Relaxed structures: P-4m2 HgCdTe2(001) [zincblende (100)] on Fm-3m PbPo(100)

2 cells of HgCdTe2(001) on 2 of PbPo(100), with [110] along [001]; the film is strained by +1.8% and +1.8% in the plane and −2.6% along its normal. The learned potential PET-MAD placed the film on the substrate, for up to three pairs of terminations. DFT then relaxed up to 6 Å on each side of the interface, with the rest of the substrate held and the rest of the film rigid, and the same atoms of each slab alone.

The interface (8 Cd, 8 Hg, 14 Pb, 14 Po and 16 Te atoms), relaxed in r2SCAN+rVV10:
60
Lattice="4.6911 4.6911 0 -4.6911 4.6911 0 0 0 60.48" pbc="T T F"
Po 2.334 2.355 7.395
Po 2.334 7.046 7.395
Pb -0.022 4.709 7.603
Pb 4.669 4.709 7.603
Pb 2.337 2.351 10.585
Pb 2.337 7.042 10.585
Po -0.013 4.696 10.69
Po 4.678 4.696 10.69
Pb 0 0 14.058
Po -2.346 2.346 14.058
Po 2.346 2.346 14.058
Pb 0 4.691 14.058
Po 0 0 17.375
Pb -2.346 2.346 17.375
Pb 2.346 2.346 17.375
Po 0 4.691 17.375
Pb 0 0 20.692
Po -2.346 2.346 20.692
Po 2.346 2.346 20.692
Pb 0 4.691 20.692
Po 0.017 4.747 23.998
Po 0.017 9.329 23.998
Pb -2.215 2.346 24.12
Pb 2.254 2.346 24.114
Pb 0.023 4.827 27.2
Pb 0.02 9.243 27.202
Po -2.227 2.348 27.426
Po 2.271 2.345 27.423
Hg 0.038 2.349 30.024
Te 0.035 4.995 30.552
Te 0.035 9.085 30.553
Cd -2.309 4.693 32.155
Cd 2.381 4.694 32.154
Te -2.295 2.348 33.746
Te -2.321 7.039 33.746
Hg 0.038 2.349 35.34
Hg 0.038 7.04 35.34
Te -4.653 4.694 36.942
Te 0.038 4.694 36.942
Cd -2.308 4.694 38.531
Cd 2.384 4.694 38.531
Te -2.308 2.349 40.119
Te -2.308 7.04 40.119
Hg 0.038 2.349 41.722
Hg 0.038 7.04 41.722
Te -4.653 4.694 43.324
Te 0.038 4.694 43.324
Cd -2.308 4.694 44.913
Cd 2.384 4.694 44.913
Te -2.308 2.349 46.501
Te -2.308 7.04 46.501
Hg 0.038 2.349 48.103
Hg 0.038 7.04 48.103
Te -4.649 4.685 49.712
Te 0.041 4.705 49.712
Cd -2.303 4.696 51.305
Cd 2.387 4.698 51.303
Te -2.016 2.349 52.967
Te 2.097 2.352 52.962
Hg 0.039 7.036 53.072

The strained slab of P-4m2 HgCdTe2(001) [zincblende (100)] alone (8 Cd, 8 Hg and 16 Te atoms), relaxed in r2SCAN+rVV10:
32
Lattice="4.6911 4.6911 0 -4.6911 4.6911 0 0 0 35.84" pbc="T T F"
Hg 0.044 2.358 6.573
Te 0.042 4.992 6.682
Te 0.044 9.103 6.669
Cd -2.305 4.694 8.339
Cd 2.393 4.694 8.336
Te -2.294 2.348 9.929
Te -2.314 7.041 9.929
Hg 0.042 2.353 11.535
Hg 0.042 7.044 11.535
Te -4.649 4.698 13.138
Te 0.042 4.698 13.138
Cd -2.304 4.698 14.726
Cd 2.387 4.698 14.726
Te -2.304 2.353 16.315
Te -2.304 7.044 16.315
Hg 0.042 2.353 17.917
Hg 0.042 7.044 17.917
Te -4.649 4.698 19.519
Te 0.042 4.698 19.519
Cd -2.304 4.698 21.108
Cd 2.387 4.698 21.108
Te -2.304 2.353 22.696
Te -2.304 7.044 22.696
Hg 0.042 2.353 24.299
Hg 0.042 7.044 24.299
Te -4.645 4.689 25.908
Te 0.045 4.708 25.908
Cd -2.299 4.7 27.5
Cd 2.391 4.702 27.498
Te -2.012 2.353 29.162
Te 2.101 2.356 29.157
Hg 0.043 7.04 29.267
